Relaxed structures from a DFT study of an O vacancy in a stack of amorphous HfO2 between Ti3AlC(001) electrodes

They can include metastable forms and reference structures, such as a clean host or a free molecule. Learned potentials proposed many of the starting structures, and made any amorphous part.

A periodic cell (Al24C16Hf63O125Ti56, net moment 0.9 μB), relaxed in r2SCAN:
284
Lattice="11.7866 0 0 0 11.7866 0 0.6227 -0.4848 26.7096" pbc="T T T"
Al 10.191 2.442 0.025
Al 1.479 5.096 0.003
Ti 1.801 8.122 0.009
Al 7.44 11.082 0.025
Al 4.372 2.126 0.087
Al 1.638 10.864 0.072
Al 7.403 5.135 0.24
Al 4.54 7.988 0.187
Ti 0.059 6.653 1.824
Ti 8.94 9.587 1.788
Ti 8.929 0.801 1.941
Ti 0.046 3.692 1.937
Ti 2.972 3.67 1.886
Ti 8.973 6.701 1.946
Ti 5.938 0.705 1.97
C 1.529 2.186 2.008
C 10.365 5.18 1.966
Ti 2.97 6.549 2.039
C 7.46 8.102 1.978
Ti 0.09 9.585 1.988
Ti 5.992 9.569 2.013
C 4.471 11.004 2.01
C 10.38 11.057 2.01
Ti 2.982 0.674 2.08
C 7.404 2.21 2.069
Ti 8.875 3.713 2.126
C 4.477 5.122 2.054
C 1.542 8.079 2.088
Ti 0.07 0.719 2.223
Ti 5.911 3.629 2.163
Ti 5.983 6.604 2.213
Ti 3.059 9.495 2.209
Ti 7.402 2.061 4.143
Al 4.465 2.163 4.125
Al 10.349 2.232 4.111
Ti 1.575 2.329 4.089
Ti 4.329 5.042 4.136
Al 1.51 5.121 4.114
Al 7.466 5.127 4.111
Ti 10.511 5.226 4.078
Ti 1.438 7.927 4.137
Al 4.496 8.061 4.116
Al 10.39 8.112 4.064
Ti 7.534 8.244 4.067
Al 1.525 11.011 4.126
Ti 10.234 10.995 4.104
Ti 4.612 11.07 4.124
Al 7.432 11.05 4.107
Ti 5.964 6.598 5.991
Ti 2.997 0.713 6.145
Ti 11.779 0.783 6.071
C 1.519 2.193 6.128
Ti 8.924 6.65 6.072
C 7.414 8.092 6.139
Ti 3.038 9.515 6.059
Ti 11.815 9.551 6.137
C 7.403 2.189 6.219
Ti 5.945 3.642 6.152
Ti 8.942 3.628 6.164
C 4.486 5.118 6.232
C 10.376 5.163 6.153
Ti 2.98 6.547 6.223
C 1.538 8.085 6.21
C 4.459 11.009 6.226
C 10.36 11.062 6.189
Ti 5.922 0.711 6.335
Ti 11.87 3.705 6.336
Ti 5.976 9.586 6.264
Ti 8.854 9.609 6.307
Ti 8.852 0.709 6.366
Ti 3.061 3.589 6.359
Ti 11.87 6.608 6.404
Al 7.438 5.199 7.962
Al 4.562 7.922 8.01
Al 1.476 11.066 7.954
Al 1.681 5.11 8.133
Al 10.303 8.095 8.075
Al 4.419 2.018 8.234
Ti 1.492 2.067 8.18
Al 10.352 2.224 8.233
Ti 10.156 5.209 8.225
Ti 7.433 7.909 8.23
Ti 1.771 8.444 8.229
Al 7.331 11.081 8.248
Ti 7.395 2.423 8.297
Ti 4.828 5.018 8.331
Ti 4.197 10.931 8.345
Ti 10.389 10.942 8.312
O 4.035 1.078 9.925
O 1.62 5.283 9.963
Hf 11.923 6.898 9.962
O 6.711 11.175 9.959
O 1.188 2.229 10.125
O 10.444 2.609 10.119
O 10.628 5.314 10.141
O 4.158 10.06 10.172
O 7.39 2.375 10.286
Hf 3.382 6.55 10.259
O 7.409 8.071 10.272
O 10.298 10.768 10.356
O 4.733 4.946 10.616
O 1.85 8.044 10.658
Hf 11.302 0.737 10.759
Hf 6.569 6.098 10.814
Hf 9.348 8.962 10.8
O 1.35 11.577 10.804
Hf 12.013 3.957 10.886
Hf 5.926 1.036 10.959
Hf 5.924 9.52 11.045
O 5.002 7.517 11.175
Hf 2.453 9.968 11.229
O 10.932 7.917 11.432
Hf 2.638 1.527 11.467
O 8.282 5.148 11.46
Hf 8.714 2.936 11.761
O 9.758 1.164 12.033
O 0.359 5.838 12.048
O 4.5 2.411 12.071
O 8.097 10.062 12.055
O 5.404 11.224 12.146
O 2.063 3.498 12.171
O 10.597 3.887 12.446
Hf 10.003 6.003 12.437
O 8.736 7.645 12.549
O 7.22 1.185 12.583
O 0.712 1.411 12.618
O 3.086 6.267 12.588
O 2.924 -0.107 12.723
Hf 4.108 4.284 12.724
O 3.654 9.188 12.761
O 6.138 8.731 12.924
O 1.085 9.582 12.862
O 5.739 5.638 12.975
Hf 1.063 7.53 12.972
Hf 8.836 -0.219 13.174
O 7.586 3.496 13.324
Hf 4.604 7.507 13.461
O 10.773 10.974 13.62
Hf 1.049 11.442 13.788
Hf 7.832 8.738 13.935
Hf 0.97 3.065 14.035
O 11.121 7.162 13.991
Hf 4.581 10.822 13.963
O 9.127 5.558 14.346
Hf 6.704 1.921 14.485
O 2.908 3.974 14.495
O 6.745 10.713 14.462
Hf 7.029 5.041 14.594
O 4.786 1.009 14.718
O 8.575 1.049 14.707
O 5.369 3.568 14.651
O 2.017 7.601 14.742
O 11.207 2.212 14.781
O 6.831 7.193 14.903
O 2.015 1.542 14.993
O 4.669 8.968 15.137
O 0.664 4.939 15.23
O 2.751 10.719 15.192
O 4.282 6.524 15.333
Hf 10.453 9.915 15.486
Hf 10.665 5.974 15.65
O 12.15 11.012 15.645
Hf 3.751 2.53 15.789
O 7.886 3.248 15.789
Hf 2.526 5.682 15.863
Hf 9.78 2.024 16.041
Hf 2.859 8.863 16.109
O 8.621 8.955 16.139
Hf 7.614 10.907 16.278
O 9.634 -0.272 16.449
O 6.711 0.927 16.451
O 10.214 4.031 16.564
O 6.608 5.291 16.641
O 11.129 7.904 16.573
Hf 5.793 7.536 16.684
Hf 1.711 0.038 16.963
O 3.465 4.349 16.983
O 9.198 6.316 17.035
O 6.246 9.693 17.156
O 2.038 7.105 17.321
O 11.538 1.084 17.397
O 2.28 2.075 17.438
Hf 8.395 4.484 17.395
O 1.641 9.804 17.477
O 4.922 2.418 17.59
O 3.746 -0.141 17.68
O 4.083 8.679 17.804
O 8.981 1.922 17.996
O 4.763 6.385 17.98
Hf 9.156 8.093 18.038
O 10.463 9.788 18.114
O 7.162 7.447 18.238
Hf 6.931 1.501 18.325
Hf 0.455 8.43 18.332
Hf 5.033 4.427 18.398
O 7.921 11.425 18.388
Hf 9.962 -0.009 18.541
Hf 0.576 2.464 18.719
O 7.004 3.538 18.689
Hf 5.031 10.349 18.657
O 1.692 0.311 19.145
Hf 3.574 1.494 19.062
O 11.813 4.327 19.06
O 8.956 4.952 19.293
Hf 3.336 7.156 19.256
O 10.72 7.263 19.332
O 5.5 0.525 19.497
O 10.912 1.561 19.828
O 3.535 5.224 19.797
O 1.469 7.499 19.854
O 2.065 2.757 20.008
O 8.545 8.581 19.954
O 4.811 3.012 20.108
O 6.11 5.362 20.12
O 12.25 9.747 20.062
Hf 10.678 5.383 20.196
Hf 6.786 7.397 20.245
O 6.255 9.599 20.152
O 3.629 9.994 20.228
O 9.373 -0.358 20.604
O 7.665 1.928 20.748
Hf 7.672 4.085 20.661
O 4.73 7.635 20.669
Hf 1.9 10.976 20.927
O 3.498 0.896 21.117
Hf 9.648 1.537 21.314
Hf 8.08 10.007 21.338
O 9.685 3.682 21.429
O 8.116 6.133 21.399
Hf 4.543 4.804 21.54
Hf 11.672 8.35 21.455
Hf 5.42 1.527 21.57
O 0.888 0.73 21.819
O 11.348 6.225 21.884
Hf 4.869 9.463 21.879
Hf 1.945 2.446 21.98
O 6.207 11.303 22.065
O 6.29 3.503 22.214
O 6.902 8.398 22.228
O 9.862 8.873 22.247
O 3.745 3.165 22.517
O 0.61 3.834 22.614
O 3.079 5.66 22.64
O 1.396 7.71 22.555
O 0.696 10.094 22.604
O 3.247 10.558 22.734
O 5.698 6.038 22.849
O 10.545 1.646 23.074
Hf 7.549 6.618 23.262
O 4.073 8.268 23.347
O 8.39 10.693 23.273
Hf 1.13 5.826 23.405
Hf 10.435 3.8 23.546
O 5.161 1.337 23.641
O 8.432 4.643 23.656
Hf 12.113 0.204 23.771
O 2.195 1.53 23.906
Hf 2.137 9.021 23.888
Hf 6.913 -0.09 24.165
Hf 6.866 3.528 24.278
Hf 4.179 6.447 24.29
Hf 9.706 9.246 24.266
Hf 3.694 -0.011 24.584
O 7.723 1.76 24.599
O 11.303 5.301 24.577
O 5.327 10.541 24.6
Hf 3.561 3.004 24.719
O 5.009 4.448 24.664
O 8.425 7.7 24.679
O 10.732 10.899 24.68
O 2.223 7.101 24.799
O 11.358 8.207 24.759
O 2.246 4.539 24.87
O 1.789 10.882 24.895
O 10.35 3.075 25.355
O 11.968 1.01 25.683
Ti 10.923 4.677 26.541
Al 11.207 7.752 26.533
Ti 7.897 7.491 26.593
Ti 5.168 10.293 26.623
Ti 1.831 1.523 26.673
Ti 7.94 1.804 26.695
Ti 5.385 4.71 26.694
Ti 11.115 10.982 26.66

A periodic cell (Al24C16Hf63O125Ti56, net moment 2.2 μB), relaxed in HSE06:
284
Lattice="11.7866 0 0 0 11.7866 0 0.6227 -0.4848 26.7096" pbc="T T T"
Ti 7.241 2.299 0.025
Al 10.164 2.441 0.045
Al 1.48 5.113 0.043
Ti 4.757 5.228 0.007
Ti 1.832 8.109 0.028
Al 4.322 2.101 0.11
Al 1.628 10.883 0.129
Al 7.438 11.077 0.065
Al 4.557 7.995 0.22
Al 7.403 5.139 0.26
Ti 11.827 6.661 1.827
Ti 8.946 9.571 1.779
Ti 2.962 3.663 1.91
Ti 5.921 0.719 1.956
Ti 8.92 0.798 1.965
C 1.519 2.19 2.034
Ti 11.83 3.703 1.951
C 10.357 5.182 1.974
Ti 2.965 6.556 2.048
Ti 8.956 6.696 1.952
C 7.456 8.107 1.997
Ti 0.087 9.6 1.993
Ti 5.987 9.577 2.026
C 4.46 11.006 2.028
C 10.368 11.056 2.026
Ti 2.963 0.674 2.104
C 7.406 2.208 2.112
Ti 5.91 3.626 2.132
Ti 8.876 3.715 2.132
C 4.466 5.118 2.064
C 1.524 8.079 2.101
Ti 11.822 0.745 2.223
Ti 5.981 6.603 2.228
Ti 3.049 9.492 2.207
Al 4.462 2.167 4.124
Al 10.339 2.233 4.121
Ti 1.562 2.334 4.097
Ti 4.332 5.039 4.131
Al 1.504 5.121 4.107
Al 7.46 5.119 4.112
Ti 10.51 5.234 4.075
Ti 1.42 7.923 4.136
Al 4.487 8.067 4.113
Al 10.377 8.118 4.06
Ti 7.522 8.241 4.066
Al 1.505 11.021 4.122
Ti 10.223 11.001 4.108
Ti 4.605 11.074 4.12
Al 7.422 11.051 4.113
Ti 7.386 2.06 4.161
Ti 5.955 6.597 5.964
Ti 3.021 9.52 6.035
Ti 2.989 0.719 6.134
Ti 11.765 0.795 6.093
C 1.515 2.201 6.121
C 10.366 5.17 6.133
Ti 8.917 6.649 6.053
C 7.406 8.1 6.121
Ti 11.805 9.554 6.126
C 7.388 2.187 6.219
Ti 5.93 3.635 6.167
Ti 8.93 3.626 6.173
C 4.476 5.121 6.212
Ti 2.965 6.546 6.192
C 1.528 8.09 6.195
C 4.438 11.007 6.203
C 10.35 11.064 6.176
Ti 5.912 0.699 6.337
Ti 11.86 3.71 6.333
Ti 5.954 9.588 6.269
Ti 8.839 9.619 6.315
Ti 8.841 0.716 6.385
Ti 3.058 3.591 6.357
Ti 11.867 6.605 6.385
Al 7.432 5.217 7.925
Al 1.461 11.075 7.938
Al 4.556 7.897 7.975
Al 10.293 8.091 8.046
Al 1.678 5.125 8.104
Al 4.411 2.003 8.215
Ti 1.488 2.09 8.158
Al 10.351 2.246 8.206
Ti 10.162 5.218 8.19
Ti 7.412 7.91 8.193
Ti 1.779 8.457 8.197
Al 7.315 11.082 8.228
Ti 7.395 2.432 8.287
Ti 4.816 5.019 8.299
Ti 4.187 10.887 8.326
Ti 10.364 10.948 8.298
O 4.048 1.106 9.921
O 1.62 5.298 9.934
Hf 11.921 6.914 9.936
O 6.716 11.176 9.949
O 1.196 2.237 10.104
O 10.456 2.6 10.098
O 10.637 5.317 10.092
O 4.154 10.059 10.149
Hf 3.388 6.561 10.232
O 7.406 8.08 10.236
O 7.391 2.394 10.272
O 10.295 10.77 10.335
O 4.735 4.954 10.596
O 1.846 8.049 10.649
Hf 11.307 0.739 10.734
Hf 6.564 6.105 10.788
Hf 9.34 8.962 10.778
O 1.357 11.588 10.78
Hf 5.934 1.04 10.939
Hf 12.014 3.971 10.855
Hf 5.919 9.529 11.02
O 5.011 7.515 11.162
Hf 2.451 9.972 11.217
O 8.275 5.158 11.444
O 10.919 7.915 11.41
Hf 2.638 1.53 11.451
Hf 8.721 2.945 11.742
O 9.769 1.169 12.014
O 0.356 5.854 12.005
O 4.49 2.421 12.066
O 8.122 10.066 12.054
O 5.402 11.23 12.123
O 2.054 3.5 12.161
O 10.589 3.908 12.404
Hf 10.004 6.019 12.422
O 8.729 7.653 12.526
O 7.229 1.189 12.569
O 0.72 1.403 12.613
O 3.091 6.279 12.582
O 2.92 -0.113 12.707
Hf 4.097 4.294 12.7
O 3.655 9.183 12.741
O 1.088 9.583 12.846
O 6.139 8.755 12.896
O 5.729 5.634 12.965
Hf 1.076 7.528 12.954
Hf 8.851 -0.205 13.166
O 7.599 3.494 13.313
Hf 4.629 7.517 13.453
O 10.784 10.984 13.631
Hf 1.059 11.437 13.788
Hf 7.829 8.754 13.913
Hf 4.58 10.828 13.944
Hf 0.983 3.058 14.031
O 11.132 7.14 13.968
O 9.127 5.577 14.336
Hf 6.712 1.926 14.475
O 2.919 3.984 14.485
O 6.748 10.719 14.453
Hf 7.044 5.046 14.564
O 4.795 1.012 14.71
O 8.584 1.061 14.697
O 5.382 3.566 14.655
O 1.999 7.598 14.739
O 11.21 2.239 14.785
O 6.797 7.214 14.855
O 2.03 1.556 14.982
O 4.672 8.989 15.111
O 0.67 4.941 15.232
O 2.754 10.717 15.188
O 4.264 6.574 15.354
Hf 10.452 9.928 15.491
Hf 10.671 5.98 15.641
O 0.373 11.011 15.647
Hf 3.764 2.535 15.783
O 7.89 3.257 15.786
Hf 2.527 5.68 15.857
Hf 9.775 2.041 16.036
Hf 2.88 8.843 16.095
O 8.624 8.961 16.142
Hf 7.611 10.91 16.272
O 6.717 0.936 16.444
O 9.63 -0.265 16.451
O 10.201 4.048 16.552
O 6.654 5.342 16.591
O 11.136 7.916 16.57
Hf 5.813 7.519 16.683
Hf 1.722 0.016 16.97
O 3.466 4.342 16.977
O 9.224 6.328 17.044
O 6.253 9.689 17.151
O 2.053 7.098 17.318
O 11.539 1.073 17.405
O 2.288 2.048 17.441
Hf 8.389 4.507 17.387
O 1.661 9.785 17.468
O 4.914 2.411 17.605
O 3.756 -0.163 17.696
O 4.108 8.658 17.798
O 8.98 1.926 17.989
O 4.791 6.359 17.99
Hf 9.165 8.097 18.047
O 10.466 9.792 18.124
O 7.175 7.446 18.25
Hf 6.931 1.509 18.319
Hf 0.467 8.428 18.337
Hf 5.003 4.406 18.437
O 7.912 11.434 18.373
Hf 9.949 -0.005 18.538
Hf 0.583 2.432 18.729
O 6.992 3.555 18.678
Hf 5.049 10.335 18.662
Hf 3.576 1.467 19.067
O 11.807 4.29 19.067
O 1.698 0.296 19.152
Hf 3.354 7.146 19.246
O 8.954 4.948 19.297
O 10.737 7.259 19.335
O 5.508 0.522 19.502
O 10.907 1.536 19.832
O 3.543 5.217 19.82
O 1.493 7.495 19.843
O 2.073 2.738 20.012
O 8.555 8.566 19.977
O 4.81 2.997 20.127
O 6.105 5.349 20.144
O 0.476 9.726 20.078
Hf 10.685 5.368 20.192
O 6.269 9.592 20.168
O 3.646 9.995 20.232
Hf 6.795 7.389 20.258
O 9.346 -0.355 20.612
O 7.673 1.939 20.744
Hf 7.673 4.088 20.667
O 4.739 7.636 20.665
Hf 1.911 10.958 20.945
O 3.5 0.887 21.125
Hf 9.649 1.536 21.319
O 9.692 3.678 21.434
O 8.105 6.119 21.418
Hf 8.096 9.988 21.373
Hf 11.67 8.335 21.467
Hf 5.423 1.51 21.58
Hf 4.554 4.789 21.569
O 0.898 0.711 21.837
O 11.359 6.211 21.875
Hf 4.877 9.458 21.879
Hf 1.956 2.424 21.981
O 6.217 11.286 22.085
O 6.293 3.481 22.232
O 6.903 8.381 22.238
O 9.875 8.876 22.283
O 3.741 3.157 22.542
O 0.628 3.823 22.627
O 1.391 7.692 22.57
O 0.711 10.079 22.617
O 3.101 5.646 22.681
O 3.25 10.536 22.735
O 5.709 6.018 22.865
O 10.554 1.648 23.075
Hf 7.556 6.616 23.289
O 8.377 10.671 23.313
Hf 1.143 5.809 23.426
O 4.082 8.265 23.358
O 5.141 1.293 23.634
Hf 10.451 3.794 23.557
O 8.446 4.637 23.665
Hf 12.128 0.194 23.793
O 2.207 1.522 23.911
Hf 2.144 9.004 23.892
Hf 6.895 -0.105 24.194
Hf 6.878 3.549 24.3
Hf 4.204 6.462 24.305
Hf 9.717 9.249 24.313
Hf 3.697 0.004 24.617
O 7.679 1.757 24.604
O 11.31 5.298 24.582
O 5.302 10.528 24.636
Hf 3.542 3.018 24.739
O 5.007 4.43 24.688
O 8.429 7.698 24.703
O 10.742 10.911 24.695
O 2.24 7.09 24.807
O 11.364 8.218 24.8
O 2.218 4.517 24.904
O 1.817 10.85 24.908
O 10.371 3.092 25.373
O 11.977 1.016 25.698
Ti 10.937 4.67 26.561
Ti 7.909 7.488 26.617
Al 11.21 7.745 26.566
Ti 1.805 1.54 26.704
Ti 5.202 10.318 26.659
Ti 11.154 10.987 26.688

A periodic cell (Al24C16Hf63O125Ti56, net moment 2.2 μB), relaxed in HSE06:
284
Lattice="11.7866 0 0 0 11.7866 0 0.6227 -0.4848 26.7096" pbc="T T T"
Ti 7.242 2.304 0.024
Al 10.165 2.444 0.047
Al 1.482 5.111 0.031
Ti 1.836 8.108 0.023
Al 4.333 2.109 0.101
Al 1.627 10.879 0.129
Al 7.433 11.073 0.057
Al 4.56 7.991 0.207
Al 7.406 5.137 0.257
Ti 0.045 6.662 1.82
Ti 8.949 9.573 1.769
Ti 5.924 0.719 1.945
Ti 0.051 3.705 1.944
Ti 2.967 3.664 1.898
Ti 8.923 0.797 1.957
C 1.525 2.188 2.022
C 10.362 5.183 1.967
Ti 2.969 6.554 2.038
Ti 8.958 6.695 1.951
C 7.461 8.107 1.991
Ti 0.091 9.6 1.99
Ti 5.988 9.574 2.018
C 4.464 11.005 2.018
C 10.371 11.057 2.015
Ti 2.97 0.674 2.094
C 7.411 2.206 2.109
Ti 5.918 3.627 2.13
Ti 8.882 3.714 2.132
C 4.473 5.117 2.051
C 1.529 8.079 2.094
Ti 11.826 0.748 2.214
Ti 5.983 6.604 2.222
Ti 3.055 9.489 2.204
Al 4.472 2.166 4.116
Al 10.347 2.232 4.113
Ti 1.573 2.335 4.083
Ti 4.341 5.038 4.118
Al 1.513 5.121 4.097
Al 7.466 5.12 4.104
Ti 10.518 5.237 4.063
Ti 1.427 7.923 4.128
Al 4.495 8.066 4.105
Al 10.383 8.121 4.051
Ti 7.526 8.247 4.058
Al 1.511 11.025 4.111
Ti 10.223 11.004 4.094
Ti 4.615 11.075 4.108
Al 7.427 11.054 4.104
Ti 7.395 2.061 4.158
Ti 5.965 6.599 5.953
Ti 8.924 6.651 6.037
Ti 3.029 9.527 6.02
Ti 3 0.72 6.121
Ti 11.773 0.799 6.085
C 1.527 2.201 6.107
C 10.378 5.173 6.117
C 7.414 8.103 6.112
Ti 11.812 9.558 6.111
C 7.403 2.188 6.218
Ti 5.944 3.637 6.16
Ti 8.943 3.628 6.159
C 4.487 5.121 6.197
Ti 2.976 6.549 6.183
C 1.538 8.094 6.189
C 4.452 11.01 6.189
C 10.357 11.066 6.158
Ti 5.924 0.703 6.338
Ti 3.073 3.587 6.338
Ti 11.87 3.708 6.313
Ti 5.964 9.593 6.262
Ti 8.842 9.626 6.309
Ti 8.855 0.72 6.388
Ti 11.874 6.611 6.373
Al 7.446 5.221 7.918
Al 1.465 11.081 7.932
Al 4.565 7.902 7.958
Al 10.292 8.096 8.032
Ti 1.512 2.088 8.148
Al 1.685 5.118 8.076
Al 4.42 2.001 8.206
Al 10.389 2.241 8.213
Ti 10.177 5.221 8.171
Ti 7.419 7.915 8.179
Ti 1.785 8.47 8.19
Al 7.315 11.089 8.236
Ti 7.401 2.429 8.29
Ti 4.832 5.035 8.283
Ti 4.186 10.885 8.309
Ti 10.373 10.954 8.274
O 4.085 1.121 9.928
O 1.634 5.302 9.899
Hf 11.925 6.911 9.915
O 6.74 11.178 9.973
O 1.312 2.285 10.066
O 10.545 2.585 10.079
O 10.668 5.295 10.055
O 4.172 10.065 10.124
Hf 3.384 6.571 10.193
O 7.413 8.095 10.239
O 10.175 10.791 10.249
O 7.342 2.415 10.28
O 4.724 4.962 10.597
O 1.858 8.058 10.584
Hf 0.268 3.954 10.842
Hf 6.541 6.151 10.765
Hf 9.325 8.966 10.79
Hf 11.205 0.666 10.903
O 1.303 11.583 10.935
Hf 5.947 1.025 10.983
Hf 5.918 9.53 11.036
O 4.994 7.532 11.145
Hf 2.464 9.967 11.169
Hf 2.67 1.585 11.438
O 8.28 5.272 11.426
O 10.917 7.907 11.386
Hf 8.721 3.172 11.642
O 9.551 1.366 11.927
O 0.393 5.873 11.96
O 4.509 2.436 12.079
O 2.119 3.584 12.147
O 8.139 10.088 12.087
O 5.375 11.183 12.135
O 10.577 3.983 12.366
Hf 10.063 6.079 12.436
O 0.767 1.585 12.579
O 3.084 6.323 12.582
O 8.775 7.691 12.55
O 2.942 -0.072 12.716
O 7.114 1.073 12.665
Hf 4.099 4.322 12.655
O 3.673 9.193 12.72
O 10.923 11.332 12.75
O 1.118 9.526 12.815
O 6.195 8.699 12.886
O 5.732 5.653 12.971
Hf 1.144 7.497 12.954
Hf 8.901 -0.128 13.083
O 7.589 3.489 13.259
Hf 4.646 7.536 13.455
Hf 0.997 11.45 13.54
Hf 7.882 8.774 13.943
O 11.202 7.059 13.976
Hf 4.559 10.843 13.957
Hf 1.035 3.083 14.052
O 9.138 5.572 14.339
Hf 6.743 1.915 14.482
O 2.964 4.012 14.489
O 6.782 10.635 14.51
Hf 7.054 5.044 14.558
O 4.816 0.999 14.737
O 8.635 1.031 14.693
O 5.427 3.549 14.698
O 11.22 2.302 14.768
O 2.024 7.593 14.765
O 6.838 7.224 14.884
O 2.047 1.578 15.01
O 4.646 8.995 15.109
O 2.722 10.734 15.199
O 0.705 4.934 15.265
O 4.299 6.56 15.352
O 12.003 11.068 15.361
Hf 10.672 5.922 15.647
Hf 3.806 2.55 15.775
O 7.941 3.255 15.758
Hf 2.556 5.686 15.873
Hf 10.529 9.805 15.86
Hf 9.805 2.02 16.03
Hf 2.849 8.876 16.101
O 8.594 8.949 16.224
Hf 7.589 10.894 16.326
O 9.599 -0.282 16.52
O 6.743 0.936 16.461
O 10.225 4.03 16.58
O 6.661 5.323 16.592
O 11.134 7.875 16.599
Hf 5.807 7.51 16.676
Hf 1.684 0.058 16.815
O 3.469 4.332 16.992
O 9.219 6.301 17.047
O 6.217 9.678 17.186
O 2.031 7.107 17.34
O 1.458 9.818 17.328
O 11.533 1.054 17.362
O 2.268 2.039 17.43
Hf 8.389 4.479 17.389
O 4.91 2.393 17.608
O 3.686 -0.194 17.68
O 4.035 8.675 17.814
O 8.969 1.921 17.994
O 4.772 6.358 17.98
Hf 9.115 8.029 18.108
O 10.418 9.758 18.1
Hf 6.906 1.508 18.347
O 7.142 7.416 18.28
Hf 4.995 4.398 18.441
Hf 0.477 8.377 18.378
O 7.877 11.434 18.432
Hf 9.901 0.021 18.571
Hf 0.578 2.401 18.721
O 6.985 3.553 18.679
Hf 5 10.33 18.68
O 1.659 0.301 19.139
Hf 3.537 1.443 19.05
O 11.801 4.263 19.09
O 8.943 4.959 19.304
Hf 3.349 7.128 19.256
O 10.73 7.247 19.351
O 5.464 0.505 19.492
O 10.874 1.531 19.818
O 3.534 5.201 19.816
O 1.495 7.469 19.87
O 2.061 2.733 20.004
O 8.526 8.55 20.007
O 4.801 2.982 20.119
O 6.085 5.343 20.142
O 12.242 9.702 20.061
Hf 10.679 5.334 20.213
O 6.233 9.585 20.182
O 3.607 9.991 20.245
Hf 6.758 7.381 20.296
O 9.339 -0.361 20.634
O 7.665 1.937 20.733
Hf 7.657 4.092 20.673
O 4.709 7.632 20.678
Hf 1.875 10.968 20.931
O 3.465 0.877 21.119
Hf 9.633 1.537 21.329
O 9.681 3.68 21.433
O 8.072 6.111 21.436
Hf 8.059 9.991 21.39
Hf 11.636 8.336 21.488
Hf 5.377 1.512 21.585
Hf 4.538 4.782 21.571
O 0.859 0.722 21.826
O 11.331 6.215 21.885
Hf 4.843 9.466 21.9
Hf 1.932 2.427 21.977
O 6.19 11.295 22.087
O 6.278 3.478 22.228
O 6.878 8.385 22.259
O 9.848 8.882 22.293
O 3.733 3.14 22.524
O 0.604 3.827 22.617
O 1.366 7.691 22.574
O 0.682 10.082 22.6
O 3.079 5.638 22.669
O 3.218 10.543 22.743
O 5.683 6.026 22.847
O 10.531 1.659 23.083
Hf 7.531 6.609 23.314
O 8.353 10.674 23.316
Hf 1.133 5.806 23.426
O 4.047 8.266 23.358
O 5.119 1.306 23.645
Hf 10.43 3.802 23.566
O 8.427 4.629 23.669
Hf 12.109 0.202 23.79
O 2.188 1.519 23.895
Hf 2.106 9.001 23.902
Hf 6.875 -0.102 24.203
Hf 6.858 3.533 24.301
Hf 4.187 6.459 24.301
Hf 9.698 9.261 24.327
Hf 3.668 -0.005 24.619
O 7.678 1.751 24.602
O 11.299 5.304 24.585
O 5.281 10.526 24.624
Hf 3.541 3.005 24.732
O 4.992 4.433 24.67
O 8.438 7.685 24.705
O 10.718 10.928 24.69
O 2.221 7.082 24.807
O 11.373 8.247 24.791
O 2.212 4.509 24.892
O 1.78 10.852 24.906
O 10.367 3.097 25.377
O 11.972 1.026 25.691
Ti 10.939 4.675 26.561
Ti 7.912 7.483 26.616
Al 11.217 7.754 26.557
Ti 5.188 10.311 26.649
Ti 1.806 1.537 26.694
Ti 5.382 4.734 26.701
Ti 11.162 10.988 26.68
